Relaxed crystal structures

LaN (F-43m), relaxed in HSE06:
{"group": "F-43m", "cell": {"a": 5.592}, "sites": [["La", "4a", 0, 0, 0], ["N", "4c", 0.25, 0.25, 0.25]]}

LuN (F-43m), relaxed in HSE06:
{"group": "F-43m", "cell": {"a": 5.126}, "sites": [["Lu", "4a", 0, 0, 0], ["N", "4c", 0.25, 0.25, 0.25]]}
